Relaxed structures from a DFT study of Sb substituting for Si at the (211) twin boundary in C11b WSi2

They can include metastable forms and reference structures, such as a clean host or a free molecule. Learned potentials proposed many of the starting structures, and made any amorphous part.

A periodic cell (SbSi107W54), relaxed in r2SCAN with the first 27 atoms held:
162
Lattice="9.3358 3.9674 0 -2.8725 7.9348 0 0 0 25.8618" pbc="T T T"
W 0.801 2.884 0
Si 3.208 4.11 0
Si 0.976 5.38 0
Si 8.158 5.38 0
W 2.955 6.852 0
Si -1.82 8.077 0
Si 5.362 8.077 0
Si 3.13 9.347 0
W 5.109 10.819 0
Si 2.856 1.69 1.214
Si 5.011 5.657 1.214
Si 7.165 9.625 1.214
W 5.042 3.079 1.57
W 0.015 7.047 1.57
W 7.197 7.046 1.57
Si 0.013 4.447 1.991
Si 7.195 4.447 1.991
Si 2.168 8.414 1.991
Si 0.013 4.447 23.871
Si 7.195 4.447 23.871
Si 2.168 8.414 23.871
W 5.042 3.079 24.292
W 0.015 7.047 24.292
W 7.197 7.046 24.292
Si 2.856 1.69 24.648
Si 5.011 5.657 24.648
Si 7.165 9.625 24.648
Si 0.035 1.904 2.437
Si 2.19 5.871 2.436
Si 4.345 9.839 2.434
W 2.142 3.313 2.949
W 4.298 7.281 2.948
W 6.452 11.248 2.95
Si 4.284 4.709 3.413
Si -0.744 8.676 3.416
Si 6.439 8.677 3.416
Si 4.314 2.173 3.851
Si -0.713 6.14 3.854
Si 6.469 6.142 3.851
W -0.72 3.568 4.332
W 6.463 3.568 4.329
W 1.435 7.534 4.331
Si 1.429 4.982 4.826
Si 8.611 4.984 4.828
Si 3.585 8.95 4.822
Si 1.44 2.439 5.253
Si 3.597 6.406 5.25
Si 5.75 10.376 5.254
W 3.592 3.835 5.748
W -1.435 7.803 5.754
W 5.746 7.805 5.751
Si -1.444 5.235 6.22
Si 5.744 5.239 6.205
Si 0.712 9.2 6.212
Si 5.748 2.698 6.671
Si 0.719 6.66 6.675
Si 7.898 6.666 6.682
W 0.71 4.095 7.147
W 7.893 4.097 7.146
W 2.867 8.06 7.139
Si 0.702 1.523 7.641
Si 2.863 5.489 7.636
Si 5.018 9.461 7.642
Si 2.872 2.948 8.056
Si -2.156 6.916 8.076
Si 5.028 6.921 8.07
W 5.031 4.372 8.541
W -0.003 8.327 8.561
W 7.176 8.332 8.57
Si -0.014 5.757 9.049
Si 7.169 5.763 9.048
Si 2.157 9.715 9.015
Si 0.007 3.225 9.493
Si 7.198 3.222 9.491
Si 2.178 7.168 9.47
W 2.165 4.614 9.945
W 4.314 8.59 9.945
W -0.002 0.652 9.953
Si 2.105 2.038 10.396
Si 4.265 6.044 10.478
Si 6.407 9.999 10.467
Si 4.337 3.512 10.786
Si -0.752 7.444 10.928
Si 6.435 7.454 10.922
W -0.765 4.858 11.338
W 6.431 4.855 11.339
W 1.441 8.772 11.278
Si -0.733 2.268 11.706
Si 1.438 6.239 11.71
Si 3.595 10.201 11.719
W 1.25 1.039 12.931
Sb 3.335 2.574 12.931
Si 8.244 3.807 12.93
Si 0.955 3.875 12.931
W 3.512 5.142 12.931
Si -1.714 6.512 12.931
Si 5.509 6.529 12.931
Si 3.245 7.782 12.93
W 5.655 9.015 12.931
Si 3.596 10.2 14.142
Si -0.734 2.267 14.156
Si 1.438 6.239 14.151
W -0.766 4.858 14.524
W 6.431 4.855 14.522
W 1.441 8.772 14.584
Si -0.753 7.445 14.934
Si 6.435 7.453 14.94
Si 4.336 3.512 15.075
Si 4.265 6.044 15.384
Si 6.407 9.999 15.395
Si 2.104 2.038 15.465
W -0.002 0.652 15.909
W 2.164 4.614 15.917
W 4.314 8.59 15.917
Si 0.007 3.225 16.369
Si 7.198 3.222 16.371
Si 2.177 7.168 16.392
Si -0.014 5.758 16.812
Si 7.169 5.763 16.813
Si 2.157 9.715 16.847
W 5.031 4.372 17.32
W -0.003 8.326 17.3
W 7.176 8.332 17.291
Si 2.872 2.948 17.806
Si -2.156 6.916 17.786
Si 5.028 6.92 17.792
Si 0.702 1.523 18.221
Si 2.863 5.489 18.226
Si 5.018 9.461 18.22
W 0.71 4.095 18.715
W 7.893 4.097 18.716
W 2.867 8.06 18.723
Si 5.748 2.698 19.191
Si 0.719 6.66 19.187
Si 7.898 6.666 19.18
Si -1.444 5.234 19.642
Si 0.712 9.2 19.65
Si 5.744 5.238 19.657
W 3.592 3.835 20.114
W -1.435 7.802 20.107
W 5.746 7.805 20.11
Si 1.44 2.439 20.608
Si 3.597 6.406 20.612
Si 5.75 10.376 20.608
Si 1.429 4.982 21.036
Si 8.611 4.984 21.034
Si 3.585 8.95 21.039
W -0.72 3.568 21.53
W 6.463 3.568 21.533
W 1.435 7.534 21.532
Si 4.314 2.172 22.011
Si -0.713 6.14 22.009
Si 6.469 6.142 22.011
Si 4.284 4.709 22.449
Si -0.743 8.676 22.446
Si 6.439 8.677 22.446
W 2.143 3.313 22.912
W 4.298 7.281 22.914
W 6.452 11.248 22.912
Si 0.036 1.904 23.425
Si 2.19 5.871 23.426
Si 4.346 9.839 23.427

A slab (SbSi107W54), relaxed in r2SCAN with the first 27 atoms held:
162
Lattice="9.3358 3.9674 0 -2.8725 7.9348 0 0 0 38.05" pbc="T T F"
Si 0.029 4.459 16.328
Si 7.211 4.459 16.328
Si 2.183 8.426 16.328
W 5.057 3.091 16.752
W 0.03 7.058 16.752
W 7.212 7.058 16.752
Si 2.868 1.698 17.099
Si 5.023 5.665 17.099
Si 7.177 9.633 17.099
W 0.805 2.892 18.322
Si 3.208 4.113 18.301
Si 0.98 5.388 18.327
Si 8.161 5.387 18.327
W 2.959 6.859 18.322
Si -1.819 8.081 18.301
Si 5.363 8.081 18.301
Si 3.134 9.355 18.327
W 5.113 10.826 18.322
Si 2.838 1.694 19.545
Si 4.993 5.662 19.545
Si 7.147 9.629 19.545
W 5.024 3.082 19.888
W -0.003 7.05 19.888
W 7.179 7.05 19.888
Si 0.002 4.45 20.311
Si 7.183 4.449 20.311
Si 2.156 8.417 20.311
Si 1.235 6.332 6.495
Si 8.417 6.332 6.495
Si 3.39 10.299 6.495
W -0.725 4.819 7.057
W 6.457 4.819 7.057
W 1.43 8.786 7.057
Si 4.274 3.494 7.413
Si -0.753 7.462 7.413
Si 6.428 7.461 7.413
Si 2.178 2.005 7.846
Si 4.333 5.972 7.846
Si 6.487 9.94 7.846
W 0.004 0.66 8.36
W 2.159 4.627 8.36
W 4.313 8.594 8.36
Si 0.028 3.202 8.73
Si 7.21 3.202 8.73
Si 2.183 7.17 8.73
Si 0.005 5.775 9.274
Si 7.186 5.775 9.274
Si 2.159 9.743 9.274
W 5.042 4.364 9.784
W 0.015 8.332 9.784
W 7.196 8.332 9.784
Si 2.885 2.96 10.198
Si -2.142 6.927 10.198
Si 5.039 6.927 10.198
Si 0.731 1.537 10.644
Si 2.886 5.504 10.644
Si 5.04 9.472 10.644
W 0.738 4.106 11.154
W 7.919 4.106 11.154
W 2.892 8.074 11.154
Si 5.769 2.704 11.621
Si 0.742 6.671 11.621
Si 7.923 6.672 11.621
Si -1.42 5.253 12.089
Si 5.761 5.253 12.089
Si 0.734 9.22 12.089
W 3.609 3.849 12.566
W -1.418 7.816 12.566
W 5.763 7.816 12.566
Si 1.462 2.45 13.047
Si 3.617 6.418 13.047
Si 5.771 10.385 13.047
Si 1.448 4.995 13.471
Si 8.629 4.995 13.471
Si 3.602 8.962 13.471
W -0.698 3.582 13.981
W 6.483 3.582 13.981
W 1.456 7.549 13.981
Si 4.333 2.186 14.457
Si -0.694 6.153 14.457
Si 6.487 6.153 14.457
Si 4.301 4.723 14.888
Si -0.726 8.69 14.888
Si 6.455 8.69 14.889
W 2.158 3.325 15.371
W 4.313 7.293 15.371
W 6.467 11.26 15.371
Si 0.05 1.916 15.87
Si 2.204 5.884 15.87
Si 4.358 9.851 15.87
Si 0.023 1.909 20.77
Si 2.177 5.876 20.771
Si 4.332 9.843 20.77
W 2.13 3.316 21.281
W 4.284 7.283 21.282
W 6.439 11.251 21.281
Si 4.271 4.711 21.752
Si -0.755 8.679 21.751
Si 6.426 8.679 21.75
Si 4.303 2.174 22.185
Si -0.724 6.142 22.184
Si 6.457 6.142 22.184
W -0.731 3.57 22.658
W 6.449 3.57 22.657
W 1.422 7.537 22.658
Si 1.416 4.987 23.169
Si 8.598 4.987 23.166
Si 3.57 8.954 23.167
Si 1.433 2.442 23.59
Si 3.585 6.409 23.591
Si 5.741 10.376 23.589
W 3.581 3.838 24.09
W -1.446 7.807 24.088
W 5.736 7.806 24.086
Si -1.45 5.236 24.561
Si 5.731 5.236 24.56
Si 0.703 9.205 24.566
Si 5.73 2.695 25.029
Si 0.705 6.664 25.03
Si 7.887 6.664 25.027
W 0.704 4.098 25.481
W 7.883 4.095 25.476
W 2.856 8.062 25.479
Si 0.706 1.533 25.963
Si 2.862 5.497 25.963
Si 5.016 9.466 25.959
Si 2.862 2.949 26.447
Si -2.162 6.917 26.433
Si 5.018 6.915 26.429
W 5.015 4.35 26.901
W -0.013 8.319 26.904
W 7.17 8.319 26.897
Si -0.019 5.749 27.412
Si 7.162 5.75 27.404
Si 2.132 9.716 27.414
Si -0.017 3.206 27.862
Si 7.159 3.206 27.851
Si 2.129 7.168 27.858
W -0.024 0.641 28.26
W 2.134 4.608 28.283
W 4.291 8.575 28.263
Si 2.123 2.044 28.81
Si 4.285 6.026 28.778
Si 6.436 9.988 28.777
Si 4.303 3.45 29.327
Si -0.724 7.418 29.325
Si 6.465 7.419 29.312
W -0.745 4.878 29.692
W 6.44 4.876 29.685
W 1.421 8.837 29.687
Si -0.737 2.252 30.203
Si 1.424 6.228 30.226
Si 3.589 10.187 30.195
Si 1.375 3.742 30.648
Si 8.538 3.723 30.624
Si 3.524 7.691 30.628
W 1.343 1.076 30.999
W 3.566 5.099 30.989
W 5.699 9.031 30.992
Si 5.538 6.579 31.541
Si -1.677 6.567 31.553
Sb 3.435 2.489 32.028

A slab (SbSi107W54), relaxed in r2SCAN with the first 27 atoms held:
162
Lattice="9.3358 3.9674 0 -2.8725 7.9348 0 0 0 38.05" pbc="T T F"
Si 0.029 4.459 16.328
Si 7.211 4.459 16.328
Si 2.183 8.426 16.328
W 5.057 3.091 16.752
W 0.03 7.058 16.752
W 7.212 7.058 16.752
Si 2.868 1.698 17.099
Si 5.023 5.665 17.099
Si 7.177 9.633 17.099
W 0.805 2.892 18.322
Si 3.208 4.113 18.301
Si 0.98 5.388 18.327
Si 8.161 5.387 18.327
W 2.959 6.859 18.322
Si -1.819 8.081 18.301
Si 5.363 8.081 18.301
Si 3.134 9.355 18.327
W 5.113 10.826 18.322
Si 2.838 1.694 19.545
Si 4.993 5.662 19.545
Si 7.147 9.629 19.545
W 5.024 3.082 19.888
W -0.003 7.05 19.888
W 7.179 7.05 19.888
Si 0.002 4.45 20.311
Si 7.183 4.449 20.311
Si 2.156 8.417 20.311
Si 1.235 6.332 6.494
Si 8.417 6.332 6.494
Si 3.39 10.3 6.494
W -0.725 4.819 7.057
W 6.457 4.819 7.057
W 1.43 8.787 7.057
Si 4.274 3.494 7.413
Si -0.753 7.462 7.413
Si 6.428 7.462 7.413
Si 2.178 2.005 7.846
Si 4.333 5.972 7.846
Si 6.487 9.94 7.846
W 0.004 0.66 8.361
W 2.159 4.627 8.361
W 4.313 8.595 8.36
Si 0.028 3.202 8.73
Si 7.21 3.202 8.73
Si 2.183 7.17 8.73
Si 0.005 5.776 9.274
Si 7.186 5.776 9.274
Si 2.159 9.743 9.274
W 5.042 4.364 9.784
W 0.015 8.332 9.784
W 7.196 8.332 9.784
Si 2.885 2.96 10.198
Si -2.142 6.927 10.198
Si 5.039 6.927 10.198
Si 0.731 1.537 10.645
Si 2.886 5.504 10.645
Si 5.04 9.472 10.644
W 0.737 4.106 11.154
W 7.919 4.106 11.154
W 2.892 8.074 11.154
Si 5.769 2.704 11.622
Si 0.742 6.672 11.621
Si 7.923 6.672 11.621
Si -1.42 5.253 12.089
Si 5.761 5.253 12.089
Si 0.734 9.22 12.09
W 3.609 3.849 12.566
W -1.418 7.816 12.566
W 5.763 7.816 12.566
Si 1.462 2.45 13.047
Si 3.617 6.418 13.047
Si 5.771 10.385 13.047
Si 1.448 4.995 13.471
Si 8.629 4.995 13.471
Si 3.602 8.962 13.471
W -0.698 3.582 13.981
W 6.483 3.582 13.981
W 1.456 7.549 13.981
Si 4.333 2.186 14.458
Si -0.694 6.153 14.457
Si 6.487 6.153 14.457
Si 4.301 4.723 14.889
Si -0.726 8.69 14.889
Si 6.455 8.69 14.889
W 2.158 3.325 15.371
W 4.313 7.293 15.371
W 6.467 11.26 15.371
Si 0.05 1.916 15.871
Si 2.204 5.884 15.871
Si 4.359 9.851 15.871
Si 0.024 1.909 20.77
Si 2.178 5.877 20.771
Si 4.332 9.844 20.772
W 2.13 3.317 21.279
W 4.285 7.285 21.279
W 6.439 11.252 21.279
Si 6.426 8.68 21.75
Si 4.271 4.712 21.752
Si -0.755 8.68 21.751
Si 4.303 2.175 22.186
Si -0.724 6.142 22.185
Si 6.457 6.143 22.186
W -0.731 3.571 22.656
W 6.45 3.57 22.657
W 1.423 7.538 22.656
Si 1.417 4.989 23.169
Si 8.598 4.989 23.167
Si 3.571 8.955 23.171
Si 1.434 2.443 23.59
Si 3.586 6.41 23.592
Si 5.742 10.376 23.589
W 3.582 3.841 24.087
W -1.446 7.806 24.086
W 5.736 7.808 24.082
Si -1.45 5.238 24.561
Si 5.73 5.239 24.562
Si 0.704 9.207 24.565
Si 5.731 2.697 25.027
Si 0.706 6.665 25.034
Si 7.887 6.665 25.03
W 0.703 4.098 25.476
W 7.885 4.098 25.473
W 2.848 8.064 25.476
Si 0.71 1.533 25.962
Si 2.859 5.507 25.972
Si 5.013 9.469 25.973
Si 2.866 2.952 26.44
Si -2.163 6.916 26.436
Si 5.02 6.915 26.424
W 5.014 4.366 26.903
W -0.012 8.319 26.893
W 7.18 8.318 26.895
Si -0.012 5.756 27.409
Si 7.161 5.755 27.407
Si 2.133 9.721 27.407
Si 7.16 3.208 27.849
Si -0.02 3.204 27.855
Si 2.163 7.184 27.91
W 4.312 8.598 28.211
W -0.015 0.65 28.27
W 2.13 4.605 28.266
Si 2.143 2.048 28.796
Si 4.269 6.035 28.795
Si 6.424 9.984 28.789
Si 4.316 3.441 29.335
Si -0.729 7.41 29.318
Si 6.429 7.442 29.318
W -0.742 4.868 29.684
W 6.439 4.862 29.699
W 1.383 8.845 29.678
Si 3.572 10.124 30.139
Si -0.733 2.253 30.215
Si 1.433 6.218 30.196
Si 1.351 3.731 30.632
Si 8.552 3.724 30.611
W 1.375 1.08 31.012
W 3.529 5.061 31.028
W 5.661 9.036 31.023
Si 3.347 2.604 31.527
Si -1.663 6.524 31.522
Si 5.546 6.55 31.47
Sb 3.157 7.837 31.91
